Relaxed structures: P63/mmc Hf3Al3C5(0001) on P63/mmc PtSb(10-10)

12 cells of Hf3Al3C5(0001) on 5 of PtSb(10-10), with [1-210] along [2-423]; the film is strained by +3.4% and −2.6% in the plane and −0.1% along its normal. The learned potential PET-MAD placed the film on the substrate, for up to three pairs of terminations. DFT then relaxed up to 6 Å on each side of the interface, with the rest of the substrate held and the rest of the film rigid, and the same atoms of each slab alone.

The interface (36 Al, 60 C, 36 Hf, 40 Pt and 40 Sb atoms), relaxed in r2SCAN+rVV10:
212
Lattice="-8.3199 5.5203 0 -4.16 -11.0406 0 0 0 40.32" pbc="T T F"
Sb -4.16 -9.662 6.661
Sb -8.32 -4.142 6.661
Sb -4.16 -4.142 6.661
Sb -8.32 1.378 6.661
Sb -4.16 1.378 6.661
Pt -6.242 -8.294 7.874
Pt -10.406 -5.515 7.875
Pt -6.246 -5.515 7.875
Pt -2.086 -5.515 7.875
Pt -10.402 -2.774 7.874
Pt -6.242 -2.774 7.874
Pt -2.082 -2.774 7.874
Pt -6.246 0.005 7.875
Pt -2.086 0.005 7.875
Pt -6.242 2.747 7.874
Sb -8.321 -6.904 8.917
Sb -4.161 -6.904 8.917
Sb -8.321 -1.383 8.917
Sb -4.161 -1.383 8.917
Sb -8.321 4.137 8.917
Sb -10.4 -4.142 10.201
Sb -6.24 -4.142 10.201
Sb -2.08 -4.142 10.201
Sb -6.24 1.378 10.201
Sb -2.08 1.378 10.201
Pt -8.32 -8.276 11.364
Pt -4.16 -8.276 11.364
Pt -8.321 -5.525 11.361
Pt -4.161 -5.525 11.361
Pt -8.32 -2.756 11.364
Pt -4.16 -2.756 11.364
Pt -8.321 -0.004 11.361
Pt -4.161 -0.004 11.361
Pt -0.001 -0.004 11.361
Pt -8.32 2.765 11.364
Sb -6.24 -6.9 12.55
Sb -10.4 -1.38 12.55
Sb -6.24 -1.38 12.55
Sb -2.08 -1.38 12.55
Sb -6.24 4.14 12.55
Sb -4.16 -9.661 13.751
Sb -8.32 -4.14 13.751
Sb -4.16 -4.14 13.751
Sb -8.32 1.38 13.751
Sb -4.16 1.38 13.751
Pt -10.342 -5.532 14.911
Pt -6.224 -5.498 14.934
Pt -2.069 -2.779 14.935
Pt -6.314 -2.747 14.946
Pt -10.344 -0.031 14.915
Pt -2.092 0.009 14.869
Pt -6.184 2.759 14.949
Pt -6.296 -8.26 14.967
Pt -10.371 -2.784 15.017
Pt -6.324 0.003 14.98
Sb -4.16 -1.398 15.944
Sb -4.163 -6.892 16.024
Sb -8.316 4.198 15.977
Sb -8.332 -6.871 16.237
Sb -8.329 -1.377 16.317
Sb -6.211 -9.448 17.387
Sb -1.977 -4.311 17.353
Sb -10.345 -4.142 17.388
Sb -6.407 -4.108 17.38
Sb -6.181 1.422 17.363
Pt -4.195 -10.932 18.24
Pt -4.131 -2.839 18.162
Pt -4.059 0.014 18.171
Pt -8.323 2.74 18.241
Pt -4.191 -5.544 18.251
Pt -4.269 2.682 18.914
Pt -8.397 -5.302 18.98
Pt -7.936 0.225 19.099
Pt -8.335 -2.481 19.158
Sb -6.226 -6.822 19.327
Sb -2.074 -1.431 19.33
Sb -10.915 -1.792 19.401
Sb -6.386 4.208 19.395
Sb -5.934 -1.417 19.471
Pt -4.444 -9.215 20.286
Al -7.567 0.781 21.55
Al -4.389 2.198 21.501
Al -8.178 -5.584 21.573
Al -7.92 -2.447 21.625
Al -2.342 -6.095 21.748
Al -5.085 -4.261 21.725
Al -1.991 -2.844 21.733
Al -1.661 0.287 21.68
Al -5.455 -7.424 21.79
Al -10.903 -3.797 21.773
Al -4.761 -1.045 21.787
Al -7.193 4.04 21.826
C -3.605 0.502 22.443
C -9.514 0.963 22.441
C -7.436 -7.308 22.508
C -4.287 -5.926 22.538
C -10.155 -5.468 22.55
C -7.032 -4.098 22.469
C -3.941 -2.74 22.491
C -6.383 2.305 22.464
C -4.652 -9.16 22.555
C -9.835 -2.268 22.58
C -0.814 -1.343 22.56
C -6.763 -0.883 22.559
Hf -6.66 -8.99 23.945
Hf -9.37 -7.161 23.927
Hf -8.694 -0.725 23.942
Hf -5.617 0.672 23.928
Hf -3.504 -7.611 24.009
Hf -6.3 -5.766 23.992
Hf -12.186 -5.314 24.006
Hf -3.182 -4.398 24.002
Hf -9.047 -3.944 23.991
Hf -5.965 -2.548 23.979
Hf -2.809 -1.172 23.996
Hf -8.361 2.488 23.968
C -5.476 -7.474 25.24
C -2.346 -6.088 25.248
C -8.234 -5.637 25.243
C -5.122 -4.252 25.248
C -2.001 -2.874 25.235
C -7.89 -2.414 25.243
C -4.777 -1.031 25.231
C -1.663 0.346 25.24
C -7.548 0.81 25.239
C -4.429 2.183 25.226
C -7.196 4.02 25.237
C -11.009 -3.792 25.256
Hf -4.67 -9.16 26.6
Hf -7.439 -7.325 26.596
Hf -4.324 -5.941 26.609
Hf -10.21 -5.488 26.598
Hf -7.093 -4.098 26.603
Hf -3.976 -2.717 26.605
Hf -9.861 -2.262 26.604
Hf -0.849 -1.343 26.606
Hf -6.742 -0.875 26.598
Hf -3.628 0.503 26.589
Hf -9.513 0.954 26.592
Hf -6.393 2.339 26.582
C -6.633 -9.01 27.937
C -3.513 -7.63 27.937
C -9.406 -7.17 27.937
C -6.286 -5.79 27.937
C -12.179 -5.33 27.937
C -3.166 -4.409 27.937
C -9.059 -3.949 27.937
C -5.939 -2.569 27.937
C -2.82 -1.189 27.937
C -8.713 -0.729 27.937
C -5.593 0.651 27.937
C -8.366 2.491 27.937
Hf -5.464 -7.487 29.228
Hf -2.344 -6.107 29.228
Hf -8.237 -5.647 29.228
Hf -5.117 -4.267 29.228
Hf -11.01 -3.807 29.228
Hf -1.997 -2.887 29.228
Hf -7.891 -2.427 29.228
Hf -4.771 -1.047 29.228
Hf -1.651 0.334 29.228
Hf -7.544 0.794 29.228
Hf -4.424 2.174 29.228
Hf -7.197 4.014 29.228
C -4.677 -9.162 30.615
C -7.45 -7.322 30.615
C -4.33 -5.942 30.615
C -10.224 -5.482 30.615
C -7.104 -4.102 30.615
C -3.983 -2.722 30.615
C -9.877 -2.262 30.615
C -0.864 -1.342 30.615
C -6.757 -0.882 30.615
C -3.637 0.498 30.615
C -9.53 0.958 30.615
C -6.41 2.338 30.615
Al -6.64 -9.011 31.517
Al -3.52 -7.631 31.517
Al -9.414 -7.171 31.517
Al -6.294 -5.791 31.517
Al -12.187 -5.331 31.517
Al -3.174 -4.411 31.517
Al -9.067 -3.951 31.517
Al -5.947 -2.571 31.517
Al -2.827 -1.191 31.517
Al -8.72 -0.731 31.517
Al -5.6 0.649 31.517
Al -8.374 2.489 31.517
C -6.63 -9.027 33.48
C -3.51 -7.647 33.48
C -9.403 -7.187 33.48
C -6.283 -5.807 33.48
C -12.177 -5.347 33.48
C -3.163 -4.427 33.48
C -9.057 -3.967 33.48
C -5.937 -2.586 33.48
C -2.817 -1.206 33.48
C -8.71 -0.746 33.48
C -5.59 0.634 33.48
C -8.363 2.474 33.48
Al -4.705 -9.151 33.692
Al -7.478 -7.311 33.692
Al -4.358 -5.931 33.692
Al -10.252 -5.471 33.692
Al -7.131 -4.091 33.692
Al -4.011 -2.711 33.692
Al -9.905 -2.251 33.692
Al -0.892 -1.331 33.692
Al -6.785 -0.871 33.692
Al -3.665 0.51 33.692
Al -9.558 0.97 33.692
Al -6.438 2.35 33.692

The strained slab of P63/mmc Hf3Al3C5(0001) alone (36 Al, 60 C and 36 Hf atoms), relaxed in r2SCAN+rVV10:
132
Lattice="-8.3199 5.5203 0 -4.16 -11.0406 0 0 0 25.6" pbc="T T F"
Al -1.97 -2.893 6.85
Al -4.743 -1.053 6.85
Al -5.436 -7.493 6.851
Al -2.316 -6.112 6.851
Al -8.21 -5.653 6.852
Al -5.089 -4.272 6.851
Al -10.983 -3.813 6.852
Al -7.863 -2.432 6.852
Al -1.623 0.327 6.851
Al -7.517 0.788 6.85
Al -4.397 2.167 6.85
Al -7.17 4.007 6.85
C -4.607 -9.195 7.414
C -7.381 -7.355 7.414
C -4.261 -5.974 7.415
C -10.154 -5.515 7.414
C -7.034 -4.134 7.413
C -3.914 -2.754 7.417
C -9.807 -2.294 7.415
C -0.794 -1.374 7.417
C -6.687 -0.914 7.416
C -3.568 0.466 7.416
C -9.461 0.927 7.417
C -6.341 2.306 7.416
Hf -6.636 -9.01 9.079
Hf -3.516 -7.629 9.08
Hf -9.41 -7.17 9.079
Hf -6.289 -5.789 9.08
Hf -12.183 -5.33 9.079
Hf -3.169 -4.409 9.079
Hf -9.063 -3.949 9.08
Hf -5.942 -2.568 9.08
Hf -2.823 -1.189 9.079
Hf -8.716 -0.728 9.08
Hf -5.596 0.651 9.079
Hf -8.37 2.491 9.079
C -5.46 -7.491 10.265
C -2.34 -6.111 10.265
C -8.233 -5.651 10.264
C -5.114 -4.271 10.265
C -11.007 -3.811 10.265
C -1.994 -2.891 10.265
C -7.887 -2.431 10.265
C -4.767 -1.051 10.265
C -1.647 0.329 10.265
C -7.54 0.789 10.265
C -4.42 2.17 10.265
C -7.193 4.01 10.265
Hf -4.655 -9.181 11.644
Hf -7.428 -7.341 11.644
Hf -4.308 -5.96 11.644
Hf -10.201 -5.5 11.644
Hf -7.081 -4.12 11.644
Hf -3.961 -2.74 11.644
Hf -9.855 -2.28 11.644
Hf -0.842 -1.36 11.644
Hf -6.734 -0.9 11.644
Hf -3.615 0.48 11.644
Hf -9.508 0.94 11.644
Hf -6.388 2.32 11.644
C -6.621 -9.027 12.972
C -3.501 -7.647 12.972
C -9.394 -7.187 12.972
C -6.274 -5.807 12.972
C -12.167 -5.347 12.972
C -3.154 -4.427 12.972
C -9.047 -3.967 12.972
C -5.928 -2.586 12.972
C -2.808 -1.206 12.972
C -8.701 -0.746 12.972
C -5.581 0.634 12.972
C -8.354 2.474 12.972
Hf -5.452 -7.504 14.263
Hf -2.332 -6.124 14.263
Hf -8.225 -5.664 14.263
Hf -5.105 -4.284 14.263
Hf -10.998 -3.824 14.263
Hf -1.985 -2.904 14.263
Hf -7.879 -2.444 14.263
Hf -4.759 -1.064 14.263
Hf -1.639 0.316 14.263
Hf -7.532 0.776 14.263
Hf -4.412 2.157 14.263
Hf -7.185 3.997 14.263
C -4.665 -9.179 15.65
C -7.438 -7.339 15.65
C -4.318 -5.959 15.65
C -10.212 -5.499 15.65
C -7.092 -4.119 15.65
C -3.972 -2.739 15.65
C -9.865 -2.279 15.65
C -0.852 -1.359 15.65
C -6.745 -0.899 15.65
C -3.625 0.481 15.65
C -9.518 0.941 15.65
C -6.398 2.321 15.65
Al -6.628 -9.029 16.552
Al -3.509 -7.648 16.552
Al -9.402 -7.188 16.552
Al -6.282 -5.808 16.552
Al -12.175 -5.348 16.552
Al -3.162 -4.428 16.552
Al -9.055 -3.968 16.552
Al -5.935 -2.588 16.552
Al -2.815 -1.208 16.552
Al -8.708 -0.748 16.552
Al -5.588 0.632 16.552
Al -8.362 2.472 16.552
C -6.618 -9.044 18.514
C -3.498 -7.664 18.514
C -9.391 -7.204 18.514
C -6.272 -5.824 18.514
C -12.165 -5.364 18.514
C -3.151 -4.444 18.514
C -9.045 -3.984 18.514
C -5.925 -2.604 18.514
C -2.805 -1.223 18.514
C -8.698 -0.763 18.514
C -5.578 0.617 18.514
C -8.351 2.457 18.514
Al -4.693 -9.168 18.727
Al -7.466 -7.328 18.727
Al -4.346 -5.948 18.727
Al -10.24 -5.488 18.727
Al -7.12 -4.108 18.727
Al -4 -2.728 18.727
Al -9.893 -2.268 18.727
Al -0.88 -1.348 18.727
Al -6.773 -0.888 18.727
Al -3.653 0.492 18.727
Al -9.546 0.953 18.727
Al -6.426 2.333 18.727
